Relaxed structures: Cu4PbSiS4Se2

Biaxial strain was applied to Cu4PbSiS4Se2 in the (001) plane. Positive strain is tensile. Indices refer to the conventional cell of the ordered crystal (Cm). The atoms and the rest of the lattice relaxed, so that the only stress is the imposed one.

Cu4PbSiS4Se2 (Cm), -1.2% biaxial strain in the (001) plane, relaxed in r2SCAN:
{"group": "Cm", "cell": {"a": 6.567, "b": 11.446, "c": 6.694, "beta": 107.13}, "sites": [["Cu", "4b", 0.0049, 0.1846, 0.5042], ["Cu", "4b", 0.4996, 0.1748, 0.0055], ["Pb", "2a", 0.027, 0, 0.9708], ["S", "4b", 0.1346, 0.3431, 0.362], ["S", "4b", 0.1497, 0.191, 0.8533], ["Se", "2a", 0.0915, 0.5, 0.8328], ["Se", "2a", 0.1541, 0, 0.4013], ["Si", "2a", 0.0226, 0.5, 0.4724]]}

Cu4PbSiS4Se2 (Cm), -1.2% biaxial strain in the (001) plane, relaxed in PBEsol:
{"group": "Cm", "cell": {"a": 6.505, "b": 11.329, "c": 6.653, "beta": 107.29}, "sites": [["Cu", "4b", 0.0002, 0.3262, 0.0076], ["Cu", "4b", 0.0041, 0.1836, 0.5026], ["Pb", "2a", 0.0285, 0, 0.9705], ["S", "4b", 0.1361, 0.3406, 0.3612], ["S", "4b", 0.1501, 0.1931, 0.8515], ["Se", "2a", 0.0897, 0.5, 0.8358], ["Se", "2a", 0.1504, 0, 0.4027], ["Si", "2a", 0.0231, 0.5, 0.4725]]}

Cu4PbSiS4Se2 (Cm), -2.4% biaxial strain in the (001) plane, relaxed in r2SCAN:
{"group": "Cm", "cell": {"a": 6.487, "b": 11.307, "c": 6.748, "beta": 106.62}, "sites": [["Cu", "4b", 0.0003, 0.3252, 0.0092], ["Cu", "4b", 0.0069, 0.1842, 0.5071], ["Pb", "2a", 0.0243, 0, 0.9746], ["S", "4b", 0.1358, 0.342, 0.3595], ["S", "4b", 0.1492, 0.1907, 0.8517], ["Se", "2a", 0.0876, 0.5, 0.8263], ["Se", "2a", 0.1527, 0, 0.4004], ["Si", "2a", 0.0235, 0.5, 0.4711]]}

Cu4PbSiS4Se2 (Cm), -2.4% biaxial strain in the (001) plane, relaxed in PBEsol:
{"group": "Cm", "cell": {"a": 6.426, "b": 11.192, "c": 6.713, "beta": 106.84}, "sites": [["Cu", "4b", 0.0008, 0.3264, 0.0108], ["Cu", "4b", 0.006, 0.1837, 0.5058], ["Pb", "2a", 0.0267, 0, 0.9748], ["S", "4b", 0.137, 0.3397, 0.3586], ["S", "4b", 0.1495, 0.1931, 0.8498], ["Se", "2a", 0.0861, 0.5, 0.8293], ["Se", "2a", 0.1492, 0, 0.402], ["Si", "2a", 0.0241, 0.5, 0.4713]]}

Cu4PbSiS4Se2 (Cm), -3.6% biaxial strain in the (001) plane, relaxed in r2SCAN:
{"group": "Cm", "cell": {"a": 6.407, "b": 11.168, "c": 6.806, "beta": 106.07}, "sites": [["Cu", "4b", 0.0009, 0.3252, 0.0126], ["Cu", "4b", 0.0091, 0.1841, 0.5106], ["Pb", "2a", 0.0205, 0, 0.979], ["S", "4b", 0.1373, 0.3408, 0.3568], ["S", "4b", 0.1488, 0.1903, 0.8503], ["Se", "2a", 0.0832, 0.5, 0.8187], ["Se", "2a", 0.1519, 0, 0.3998], ["Si", "2a", 0.0248, 0.5, 0.4694]]}

Cu4PbSiS4Se2 (Cm), -3.6% biaxial strain in the (001) plane, relaxed in PBEsol:
{"group": "Cm", "cell": {"a": 6.347, "b": 11.054, "c": 6.778, "beta": 106.36}, "sites": [["Cu", "4b", 0.0016, 0.3266, 0.014], ["Cu", "4b", 0.0082, 0.1839, 0.5096], ["Pb", "2a", 0.0232, 0, 0.9792], ["S", "4b", 0.1384, 0.3386, 0.3558], ["S", "4b", 0.149, 0.1929, 0.8483], ["Se", "2a", 0.081, 0.5, 0.8217], ["Se", "2a", 0.1485, 0, 0.4015], ["Si", "2a", 0.0255, 0.5, 0.4697]]}

Cu4PbSiS4Se2 (Cm), -3.6% biaxial strain in the (001) plane, other dimensions held, relaxed in r2SCAN:
{"group": "Cm", "cell": {"a": 6.407, "b": 11.168, "c": 6.623, "beta": 107.01}, "sites": [["Cu", "4b", 0.495, 0.3161, 0.4964], ["Cu", "4b", 0.4988, 0.1737, 0.9893], ["Pb", "2a", 0.4735, 0.5, 0.0278], ["S", "4b", 0.3509, 0.3083, 0.1488], ["S", "4b", 0.3634, 0.1586, 0.6394], ["Se", "2a", 0.35, 0.5, 0.6003], ["Se", "2a", 0.4111, 0, 0.1688], ["Si", "2a", 0.4767, 0, 0.5282]]}

Cu4PbSiS4Se2 (Cm), -3.6% biaxial strain in the (001) plane, other dimensions held, relaxed in PBEsol:
{"group": "Cm", "cell": {"a": 6.347, "b": 11.054, "c": 6.576, "beta": 107.12}, "sites": [["Cu", "4b", 0.4948, 0.3165, 0.4974], ["Cu", "4b", 0.4998, 0.1727, 0.9878], ["Pb", "2a", 0.4721, 0.5, 0.0279], ["S", "4b", 0.3512, 0.3059, 0.1504], ["S", "4b", 0.3613, 0.1607, 0.6403], ["Se", "2a", 0.3522, 0.5, 0.5985], ["Se", "2a", 0.4132, 0, 0.1664], ["Si", "2a", 0.4755, 0, 0.5282]]}
